Relaxed structures: amorphous Al0.8Sc0.2O1.29N0.14 on GaN

The learned potential PET-MAD made the insulator by melting and quenching. DFT then relaxed each cell, the stacks only partly.

A periodic stack with two interfaces, and hydrogen caps where the channel is cut (Al40Ga120H18N128O72Sc10), relaxed in r2SCAN:
388
Lattice="9.5674 5.5237 0 -9.5674 5.5237 0 0 0 45.876" pbc="T T T"
Ga 1.674 2.789 0.01
Ga 4.795 8.233 0.069
Ga -6.34 5.5 0.167
Ga 3.242 5.539 0.185
N 0.061 1.862 0.589
N -1.564 4.571 0.613
N 0.02 7.298 0.641
N 6.39 7.298 0.636
N -3.135 7.35 0.588
N -1.487 10.103 0.609
N 1.615 10.106 0.644
N -4.723 4.578 0.66
N 1.64 4.587 0.673
N 4.861 4.565 0.687
N -6.304 7.367 0.66
N 3.199 7.376 0.712
Ga 0.005 1.845 2.56
Ga 3.199 1.852 2.609
Ga -4.769 4.598 2.611
Ga -1.587 4.598 2.563
Ga 1.588 4.601 2.606
Ga 4.802 4.596 2.615
Ga -3.182 7.364 2.571
Ga 0.001 7.351 2.575
Ga 3.185 7.375 2.63
Ga 6.381 7.354 2.583
Ga -1.575 10.124 2.571
Ga 1.584 10.119 2.591
N 0 0 3.237
N -4.784 2.762 3.237
N -1.595 2.762 3.237
N 1.595 2.762 3.237
N 4.784 2.762 3.237
N -6.378 5.524 3.237
N -3.189 5.524 3.237
N 0 5.524 3.237
N 3.189 5.524 3.237
N 6.378 5.524 3.237
N -1.595 8.286 3.237
N 1.595 8.286 3.237
Ga 0 0 5.194
Ga -4.784 2.762 5.194
Ga -1.595 2.762 5.194
Ga 1.595 2.762 5.194
Ga 4.784 2.762 5.194
Ga -6.378 5.524 5.194
Ga -3.189 5.524 5.194
Ga 0 5.524 5.194
Ga 3.189 5.524 5.194
Ga 6.378 5.524 5.194
Ga -1.595 8.286 5.194
Ga 1.595 8.286 5.194
N -3.189 1.841 5.834
N 0 1.841 5.834
N 3.189 1.841 5.834
N -7.973 4.603 5.834
N -4.784 4.603 5.834
N -1.595 4.603 5.834
N 1.595 4.603 5.834
N 4.784 4.603 5.834
N 7.973 4.603 5.834
N -3.189 7.365 5.834
N 0 7.365 5.834
N 3.189 7.365 5.834
Ga -3.189 1.841 7.792
Ga 0 1.841 7.792
Ga 3.189 1.841 7.792
Ga -7.973 4.603 7.792
Ga -4.784 4.603 7.792
Ga -1.595 4.603 7.792
Ga 1.595 4.603 7.792
Ga 4.784 4.603 7.792
Ga 7.973 4.603 7.792
Ga -3.189 7.365 7.792
Ga 0 7.365 7.792
Ga 3.189 7.365 7.792
N 0 0 8.432
N -4.784 2.762 8.432
N -1.595 2.762 8.432
N 1.595 2.762 8.432
N 4.784 2.762 8.432
N -6.378 5.524 8.432
N -3.189 5.524 8.432
N 0 5.524 8.432
N 3.189 5.524 8.432
N 6.378 5.524 8.432
N -1.595 8.286 8.432
N 1.595 8.286 8.432
Ga 0 0 10.389
Ga -4.784 2.762 10.389
Ga -1.595 2.762 10.389
Ga 1.595 2.762 10.389
Ga 4.784 2.762 10.389
Ga -6.378 5.524 10.389
Ga -3.189 5.524 10.389
Ga 0 5.524 10.389
Ga 3.189 5.524 10.389
Ga 6.378 5.524 10.389
Ga -1.595 8.286 10.389
Ga 1.595 8.286 10.389
N -3.189 1.841 11.029
N 0 1.841 11.029
N 3.189 1.841 11.029
N -7.973 4.603 11.029
N -4.784 4.603 11.029
N -1.595 4.603 11.029
N 1.595 4.603 11.029
N 4.784 4.603 11.029
N 7.973 4.603 11.029
N -3.189 7.365 11.029
N 0 7.365 11.029
N 3.189 7.365 11.029
H -3.189 1.841 12.049
H 0 1.841 12.049
H 3.189 1.841 12.049
H -7.973 4.603 12.049
H -1.595 4.603 12.049
H 4.784 4.603 12.049
H -3.189 7.365 12.049
H 0 7.365 12.049
H 3.189 7.365 12.049
H -3.189 1.841 16.009
H 0 1.841 16.009
H 3.189 1.841 16.009
H -7.973 4.603 16.009
H -1.595 4.603 16.009
H 4.784 4.603 16.009
H -3.189 7.365 16.009
H 0 7.365 16.009
H 3.189 7.365 16.009
N -3.189 1.841 17.029
N 0 1.841 17.029
N 3.189 1.841 17.029
N -7.973 4.603 17.029
N -4.784 4.603 17.029
N -1.595 4.603 17.029
N 1.595 4.603 17.029
N 4.784 4.603 17.029
N 7.973 4.603 17.029
N -3.189 7.365 17.029
N 0 7.365 17.029
N 3.189 7.365 17.029
Ga 0 0 17.669
Ga -4.784 2.762 17.669
Ga -1.595 2.762 17.669
Ga 1.595 2.762 17.669
Ga 4.784 2.762 17.669
Ga -6.378 5.524 17.669
Ga -3.189 5.524 17.669
Ga 0 5.524 17.669
Ga 3.189 5.524 17.669
Ga 6.378 5.524 17.669
Ga -1.595 8.286 17.669
Ga 1.595 8.286 17.669
N 0 0 19.626
N -4.784 2.762 19.626
N -1.595 2.762 19.626
N 1.595 2.762 19.626
N 4.784 2.762 19.626
N -6.378 5.524 19.626
N -3.189 5.524 19.626
N 0 5.524 19.626
N 3.189 5.524 19.626
N 6.378 5.524 19.626
N -1.595 8.286 19.626
N 1.595 8.286 19.626
Ga -3.189 1.841 20.266
Ga 0 1.841 20.266
Ga 3.189 1.841 20.266
Ga -7.973 4.603 20.266
Ga -4.784 4.603 20.266
Ga -1.595 4.603 20.266
Ga 1.595 4.603 20.266
Ga 4.784 4.603 20.266
Ga 7.973 4.603 20.266
Ga -3.189 7.365 20.266
Ga 0 7.365 20.266
Ga 3.189 7.365 20.266
N -3.189 1.841 22.223
N 0 1.841 22.223
N 3.189 1.841 22.223
N -7.973 4.603 22.223
N -4.784 4.603 22.223
N -1.595 4.603 22.223
N 1.595 4.603 22.223
N 4.784 4.603 22.223
N 7.973 4.603 22.223
N -3.189 7.365 22.223
N 0 7.365 22.223
N 3.189 7.365 22.223
Ga 0 0 22.863
Ga -4.784 2.762 22.863
Ga -1.595 2.762 22.863
Ga 1.595 2.762 22.863
Ga 4.784 2.762 22.863
Ga -6.378 5.524 22.863
Ga -3.189 5.524 22.863
Ga 0 5.524 22.863
Ga 3.189 5.524 22.863
Ga 6.378 5.524 22.863
Ga -1.595 8.286 22.863
Ga 1.595 8.286 22.863
N 0 0 24.82
N -4.784 2.762 24.82
N -1.595 2.762 24.82
N 1.595 2.762 24.82
N 4.784 2.762 24.82
N -6.378 5.524 24.82
N -3.189 5.524 24.82
N 0 5.524 24.82
N 3.189 5.524 24.82
N 6.378 5.524 24.82
N -1.595 8.286 24.82
N 1.595 8.286 24.82
Ga -3.191 1.849 25.408
Ga -7.977 4.614 25.421
Ga -0.014 7.352 25.449
Ga -1.586 10.123 25.447
Ga -0.001 1.847 25.49
Ga 3.176 1.85 25.524
Ga -4.792 4.601 25.484
Ga -1.592 4.622 25.465
Ga 1.586 4.603 25.524
Ga 4.766 4.609 25.454
Ga -3.201 7.375 25.451
Ga 3.192 7.355 25.47
N -3.207 1.864 27.314
N -8.015 4.651 27.322
N -1.64 4.682 27.41
N 4.726 4.657 27.381
N -3.272 7.421 27.394
N -0.065 7.357 27.377
N 3.163 7.374 27.425
N -1.603 10.117 27.399
N -0.06 1.865 27.462
N -4.831 4.606 27.462
N 1.535 4.602 27.495
N 3.129 1.878 27.571
Ga 6.368 5.548 27.886
Ga 1.55 8.327 27.879
Ga -1.673 2.833 27.976
Ga -3.252 5.586 28.015
Ga 4.788 8.243 28.032
Ga -1.652 8.289 28.008
Ga 4.737 2.865 28.075
Ga -6.467 5.51 28.095
Ga 9.543 5.515 28.056
Ga 1.485 2.779 28.223
Ga -0.052 5.554 28.17
Ga 3.136 5.554 28.193
O 1.151 8.479 29.633
O 6.326 5.69 29.706
O -2.05 3.052 29.767
O 5.118 3.193 29.939
O -6.688 5.158 29.893
O -9.419 5.533 29.88
O -3.374 5.861 29.881
O -1.732 8.009 29.905
O 5.021 8.074 29.887
N 3.151 5.333 30.069
N -0.047 5.654 30.133
O 1.069 2.876 30.162
Al -0.086 7.512 30.429
Al 4.907 4.954 30.573
Al -3.334 7.52 30.612
Al 1.514 4.652 30.694
Al 6.513 7.22 30.657
Sc -5.279 4.118 30.838
Al 1.443 9.859 30.868
Al 0.121 1.407 30.983
Sc -1.969 4.674 30.981
O 2.821 8.741 31.747
O 0.229 8.57 31.81
N -1.524 1.709 31.879
O -8.327 5.921 32.039
N 5.343 6.087 32.066
O -3.998 4.729 32.154
Sc 3.247 6.752 32.252
O -3.604 7.448 32.336
O 1.878 5.025 32.379
O -1.285 4.602 32.812
Al 7.03 6.01 32.965
O -1.921 9.82 33.11
Al -0.474 8.71 33.333
Al -4.695 5.75 33.417
Al 1.653 1.27 33.505
Al -1.193 2.852 33.512
O 0.673 2.769 33.563
O -6.146 7.098 33.647
Al -3.037 8.456 33.691
Al 1.372 4.415 33.955
O 2.919 6.73 34.223
O -5.894 4.699 34.337
N -1.537 7.502 34.289
Al -1.537 5.549 34.402
N -2.058 1.402 34.512
O 5.253 3.584 34.678
O -3.48 5.736 34.727
O 0.876 8.633 34.672
O 0.415 5.669 34.779
O -8.642 5.796 34.838
Al 3.845 2.608 35.051
O -1.49 3.87 35.124
O 2.695 3.957 35.066
Al -7.467 4.416 35.055
Sc 4.017 5.501 35.459
Al 8.726 5.918 35.501
Al 1.491 6.921 35.491
Al -0.857 8.332 35.757
Al -2.251 2.569 36.012
O -1.422 9.897 35.993
Sc -4.755 5.046 36.179
O -5.58 7.107 36.478
O -6.819 4.257 36.662
O 2.704 6.526 36.706
O -3.689 3.245 36.781
O -1.091 1.479 36.924
O 0.129 7.573 36.931
O 5.029 5.469 37.145
O -4.168 5.474 38.149
O 0.285 10.271 38.07
Al -7.511 4.478 38.222
Al -0.765 0.627 38.442
Al -0.058 8.505 38.439
Al -3.816 3.754 38.521
Al 5.815 4.752 38.496
Sc 3.68 6.774 38.481
Sc -5.328 7.152 38.466
O -3.823 8.559 38.981
O -5.389 3.177 39.112
O 7.35 5.443 39.158
O -6.725 5.695 39.174
O 1.567 8.513 39.218
O -2.5 3.104 39.406
O 0.093 1.662 39.524
O -1.199 7.946 39.529
O 2.922 2.868 39.651
O 4.958 5.734 39.705
O 2.216 5.969 39.72
Al 1.579 1.952 40.428
Al -2.648 8.31 40.361
Al 2.448 4.391 40.517
Al 1.528 7.349 40.6
Sc -1.111 2.952 40.709
Sc -6.255 4.399 40.734
Al 6.416 5.828 40.766
N 0.866 3.665 41.222
O 6.605 4.191 41.466
O 2.827 8.122 41.541
O -1.39 0.933 41.743
N -7.758 6.117 41.665
O -1.629 4.685 41.793
O 0.453 6.678 41.837
O -2.998 7.306 41.806
O -4.631 4.842 41.854
O 3.451 4.762 41.916
O -0.045 9.315 41.902
O 5.703 6.842 42.084
Al -9.455 5.463 42.16
Al 0.064 4.964 42.322
Al -3.003 5.622 42.262
Sc 3.794 6.869 42.779
Al 0.093 8.014 43.031
Al -2.967 8.937 43.085
Al 7.092 6.711 43.178
Al 3.475 3.929 43.433
Al -7.508 6.551 43.401
Al -4.937 4.527 43.579
O 4.999 3.078 43.939
O 0.466 0.336 43.965
O 2.269 2.706 44.03
O 0.115 5.171 44.032
O 6.759 5.174 44.025
O -3.431 5.376 44.015
O -1.517 8.193 43.95
O -1.873 2.496 44.06
O 1.467 8.06 44.082
O 4.506 8.388 44.096
O -6.259 5.537 44.158
O 3.448 5.487 44.264
Ga -1.586 2.741 45.807
Ga -9.491 5.547 45.792
Ga 0.053 5.466 45.786
Ga -1.508 8.25 45.847
Ga 6.45 5.446 45.871
Ga -3.122 5.499 45.86
Ga 1.61 8.242 45.855
Ga -4.71 8.279 45.853

A periodic stack with two interfaces, and hydrogen caps where the channel is cut (Al40Ga120H18N128O72Sc10), relaxed in r2SCAN:
388
Lattice="9.5674 5.5237 0 -9.5674 5.5237 0 0 0 45.613" pbc="T T T"
Ga 4.777 2.758 0.019
Ga -9.453 5.503 0.046
Ga -6.329 5.542 0.017
Ga 0.021 5.49 0.044
Ga 1.653 8.302 0.019
Ga -3.181 5.531 0.058
Ga 3.225 5.54 0.113
Ga -1.55 8.226 0.186
N 0.009 1.845 0.541
N 3.169 1.852 0.625
N -4.754 4.562 0.583
N -1.604 4.576 0.642
N 4.829 4.585 0.633
N 6.397 7.301 0.576
N -1.512 10.105 0.642
N -7.886 4.602 0.675
N 1.618 4.605 0.655
N 0.081 7.336 0.659
N -3.196 7.372 0.68
N 3.228 7.38 0.669
Ga 0.002 1.847 2.575
Ga 3.181 1.844 2.599
Ga -7.959 4.602 2.625
Ga -4.783 4.593 2.592
Ga -1.597 4.597 2.609
Ga 1.595 4.6 2.614
Ga 4.794 4.598 2.609
Ga 7.982 4.608 2.619
Ga -3.199 7.366 2.638
Ga 0.022 7.357 2.626
Ga 3.195 7.372 2.62
Ga 6.38 7.358 2.581
N 0 0 3.237
N -4.784 2.762 3.237
N -1.595 2.762 3.237
N 1.595 2.762 3.237
N 4.784 2.762 3.237
N -6.378 5.524 3.237
N -3.189 5.524 3.237
N 0 5.524 3.237
N 3.189 5.524 3.237
N 6.378 5.524 3.237
N -1.595 8.286 3.237
N 1.595 8.286 3.237
Ga 0 0 5.194
Ga -4.784 2.762 5.194
Ga -1.595 2.762 5.194
Ga 1.595 2.762 5.194
Ga 4.784 2.762 5.194
Ga -6.378 5.524 5.194
Ga -3.189 5.524 5.194
Ga 0 5.524 5.194
Ga 3.189 5.524 5.194
Ga 6.378 5.524 5.194
Ga -1.595 8.286 5.194
Ga 1.595 8.286 5.194
N -3.189 1.841 5.835
N 0 1.841 5.835
N 3.189 1.841 5.835
N -7.973 4.603 5.835
N -4.784 4.603 5.835
N -1.595 4.603 5.835
N 1.595 4.603 5.835
N 4.784 4.603 5.835
N 7.973 4.603 5.835
N -3.189 7.365 5.835
N 0 7.365 5.835
N 3.189 7.365 5.835
Ga -3.189 1.841 7.792
Ga 0 1.841 7.792
Ga 3.189 1.841 7.792
Ga -7.973 4.603 7.792
Ga -4.784 4.603 7.792
Ga -1.595 4.603 7.792
Ga 1.595 4.603 7.792
Ga 4.784 4.603 7.792
Ga 7.973 4.603 7.792
Ga -3.189 7.365 7.792
Ga 0 7.365 7.792
Ga 3.189 7.365 7.792
N 0 0 8.432
N -4.784 2.762 8.432
N -1.595 2.762 8.432
N 1.595 2.762 8.432
N 4.784 2.762 8.432
N -6.378 5.524 8.432
N -3.189 5.524 8.432
N 0 5.524 8.432
N 3.189 5.524 8.432
N 6.378 5.524 8.432
N -1.595 8.286 8.432
N 1.595 8.286 8.432
Ga 0 0 10.389
Ga -4.784 2.762 10.389
Ga -1.595 2.762 10.389
Ga 1.595 2.762 10.389
Ga 4.784 2.762 10.389
Ga -6.378 5.524 10.389
Ga -3.189 5.524 10.389
Ga 0 5.524 10.389
Ga 3.189 5.524 10.389
Ga 6.378 5.524 10.389
Ga -1.595 8.286 10.389
Ga 1.595 8.286 10.389
N -3.189 1.841 11.029
N 0 1.841 11.029
N 3.189 1.841 11.029
N -7.973 4.603 11.029
N -4.784 4.603 11.029
N -1.595 4.603 11.029
N 1.595 4.603 11.029
N 4.784 4.603 11.029
N 7.973 4.603 11.029
N -3.189 7.365 11.029
N 0 7.365 11.029
N 3.189 7.365 11.029
H -3.189 1.841 12.049
H 0 1.841 12.049
H 3.189 1.841 12.049
H -7.973 4.603 12.049
H -1.595 4.603 12.049
H 4.784 4.603 12.049
H -3.189 7.365 12.049
H 0 7.365 12.049
H 3.189 7.365 12.049
H -3.189 1.841 16.009
H 0 1.841 16.009
H 3.189 1.841 16.009
H -7.973 4.603 16.009
H -1.595 4.603 16.009
H 4.784 4.603 16.009
H -3.189 7.365 16.009
H 0 7.365 16.009
H 3.189 7.365 16.009
N -3.189 1.841 17.029
N 0 1.841 17.029
N 3.189 1.841 17.029
N -7.973 4.603 17.029
N -4.784 4.603 17.029
N -1.595 4.603 17.029
N 1.595 4.603 17.029
N 4.784 4.603 17.029
N 7.973 4.603 17.029
N -3.189 7.365 17.029
N 0 7.365 17.029
N 3.189 7.365 17.029
Ga 0 0 17.669
Ga -4.784 2.762 17.669
Ga -1.595 2.762 17.669
Ga 1.595 2.762 17.669
Ga 4.784 2.762 17.669
Ga -6.378 5.524 17.669
Ga -3.189 5.524 17.669
Ga 0 5.524 17.669
Ga 3.189 5.524 17.669
Ga 6.378 5.524 17.669
Ga -1.595 8.286 17.669
Ga 1.595 8.286 17.669
N 0 0 19.626
N -4.784 2.762 19.626
N -1.595 2.762 19.626
N 1.595 2.762 19.626
N 4.784 2.762 19.626
N -6.378 5.524 19.626
N -3.189 5.524 19.626
N 0 5.524 19.626
N 3.189 5.524 19.626
N 6.378 5.524 19.626
N -1.595 8.286 19.626
N 1.595 8.286 19.626
Ga -3.189 1.841 20.266
Ga 0 1.841 20.266
Ga 3.189 1.841 20.266
Ga -7.973 4.603 20.266
Ga -4.784 4.603 20.266
Ga -1.595 4.603 20.266
Ga 1.595 4.603 20.266
Ga 4.784 4.603 20.266
Ga 7.973 4.603 20.266
Ga -3.189 7.365 20.266
Ga 0 7.365 20.266
Ga 3.189 7.365 20.266
N -3.189 1.841 22.223
N 0 1.841 22.223
N 3.189 1.841 22.223
N -7.973 4.603 22.223
N -4.784 4.603 22.223
N -1.595 4.603 22.223
N 1.595 4.603 22.223
N 4.784 4.603 22.223
N 7.973 4.603 22.223
N -3.189 7.365 22.223
N 0 7.365 22.223
N 3.189 7.365 22.223
Ga 0 0 22.863
Ga -4.784 2.762 22.863
Ga -1.595 2.762 22.863
Ga 1.595 2.762 22.863
Ga 4.784 2.762 22.863
Ga -6.378 5.524 22.863
Ga -3.189 5.524 22.863
Ga 0 5.524 22.863
Ga 3.189 5.524 22.863
Ga 6.378 5.524 22.863
Ga -1.595 8.286 22.863
Ga 1.595 8.286 22.863
N 0 0 24.82
N -4.784 2.762 24.82
N -1.595 2.762 24.82
N 1.595 2.762 24.82
N 4.784 2.762 24.82
N -6.378 5.524 24.82
N -3.189 5.524 24.82
N 0 5.524 24.82
N 3.189 5.524 24.82
N 6.378 5.524 24.82
N -1.595 8.286 24.82
N 1.595 8.286 24.82
Ga -4.798 4.603 25.433
Ga 4.777 4.606 25.417
Ga 7.974 4.605 25.445
Ga -0.005 7.366 25.445
Ga 3.183 7.367 25.43
Ga -3.186 1.849 25.474
Ga -0.006 1.85 25.474
Ga 3.181 1.84 25.457
Ga -7.972 4.606 25.469
Ga -1.589 4.599 25.452
Ga 1.588 4.599 25.482
Ga -3.19 7.373 25.46
N 4.733 4.63 27.346
N 3.15 1.853 27.408
N -4.84 4.598 27.363
N -1.597 4.613 27.407
N 7.954 4.627 27.402
N -0.037 7.381 27.397
N 3.14 7.373 27.374
N -3.207 1.859 27.476
N -0.041 1.873 27.458
N 1.556 4.602 27.503
N -3.21 7.396 27.458
N 1.567 10.137 27.456
Ga -3.23 5.513 27.933
Ga -0.027 0.033 28.024
Ga 4.742 2.808 28.001
Ga 6.322 5.512 27.979
Ga 3.171 5.555 27.995
Ga 1.557 8.273 28.011
Ga 4.726 8.284 28.004
Ga 1.564 2.738 28.105
Ga -1.629 2.807 28.143
Ga -6.39 5.547 28.091
Ga -0.05 5.568 28.062
Ga -1.604 8.316 28.055
O -3.333 5.141 29.711
O 4.391 3.043 29.806
O 6.252 5.064 29.783
O 4.417 8.358 29.843
O 9.42 5.577 29.942
O 3.264 5.683 29.883
O 1.474 8.178 29.911
O -1.307 8.555 29.907
O -1.495 2.948 30.031
N -6.307 5.63 30.016
O -0.088 5.786 29.954
O 1.598 2.6 30.051
Al -4.859 4.481 30.522
Al 7.856 4.689 30.518
Al 3.255 1.915 30.608
Al 4.65 4.665 30.751
Al -0.086 7.528 30.893
Sc 1.688 9.922 30.892
Sc 1.531 4.681 30.96
Al 3.41 7.276 31.032
Sc -1.89 4.847 31.116
Sc -0.47 1.808 31.256
O 3.091 3.895 31.863
O 4.707 6.301 31.862
O -1.39 6.711 31.932
O 3.296 9.023 31.947
O -3.863 4.694 31.986
O 1.774 6.583 31.962
O 0.01 3.875 32.112
N 7.796 5.713 32.058
O 0.203 9.129 32.054
O 5.613 3.958 32.21
O -5.498 7.077 32.201
Al 6.083 5.609 32.8
Al 4.247 3.156 32.966
Al -4.472 5.927 33.008
Al -0.725 10.177 33.227
Al -1.596 7.15 33.631
Al -5.787 3.531 33.682
O -1.945 4.217 33.844
Al -0.259 4.439 33.788
Al 1.679 6.708 33.76
O -3.312 6.713 34.048
O -0.037 6.233 34.115
O -1.536 8.842 34.128
O -0.166 0.486 34.17
O -4.356 2.631 34.216
O -5.316 5.146 34.359
O 2.579 8.039 34.405
O 3.907 2.987 34.641
O 2.698 5.5 34.615
O 5.926 5.455 34.571
O 0.759 3.578 34.925
Al -3.023 3.49 34.959
Al 2.543 3.864 35.242
Sc 4.312 6.615 35.285
Al -0.96 0.91 35.652
Al -4.205 6.231 35.67
Sc -2.656 9.423 35.81
O -2.183 2.255 35.962
N -3.392 4.553 36.52
O -2.832 7.259 36.458
Al 0.444 3.392 36.702
N 8.308 4.924 36.654
O -5.578 6.44 36.824
O 0.165 1.641 36.892
O 3.977 8.084 36.885
N 2.254 3.591 37.07
O 4.547 5.483 37.093
O -0.521 4.899 37.174
Al -2.152 5.811 37.176
Sc -5.938 4.485 37.429
Al -2.72 3.002 37.529
Al 0.016 0.05 37.84
Al 3.025 2.026 37.819
Al 3.36 4.625 38.106
Al 4.431 6.962 38.139
N -7.831 5.104 38.398
O 6.035 7.41 38.647
O -1.36 3.117 38.732
O 4.051 3.142 38.883
Al -0.699 4.73 39.016
O -2.206 5.682 38.954
O 3.032 6.208 38.981
N -7.515 6.534 38.989
O -5.575 4.164 39.34
O 8.712 5.44 39.426
O -2.191 8.274 39.642
O 0.641 5.24 39.91
Sc -1.839 1.61 40.042
O 0.91 8.388 40.077
Al -0.862 9.257 40.112
Al 2.194 9.768 40.077
Al 1.668 6.62 40.183
Al -2.601 6.745 40.339
Al 4.327 2.61 40.545
Al 1.414 1.494 40.686
Al -4.766 4.543 40.874
O -0.15 2.306 41.108
N -4.423 6.497 41.117
O 2.691 2.625 41.272
O -3.333 3.708 41.38
O -8.116 5.366 41.365
O 4.941 4.036 41.485
O -1.469 6.27 41.542
O 2.57 6.457 41.641
O 6.473 6.603 41.59
O -6.268 3.817 41.665
O -1.561 9.775 41.688
Al 6.346 4.915 42.027
Al -3.273 2.523 42.64
Sc -0.203 3.645 42.676
Sc 3.197 4.001 42.773
Al -7.47 4.598 42.892
Al -4.765 6.569 43.028
Al 3.195 7.311 43.003
Al -1.602 6.472 43.205
Al -1.132 9.755 43.364
O -1.797 2.808 43.649
O 1.45 3.213 43.691
O -6.202 5.631 43.707
O 4.836 7.913 43.65
O 4.48 2.652 43.762
O 6.826 4.999 43.777
O -0.36 5.391 43.829
O -3.246 5.961 43.805
O 2.066 8.481 43.786
O 0.36 10.545 43.816
O 3.321 5.687 43.892
O -1.35 8.093 43.907
Ga -1.62 2.746 45.567
Ga 1.599 2.8 45.55
Ga 6.436 5.443 45.593
Ga 4.81 8.229 45.57
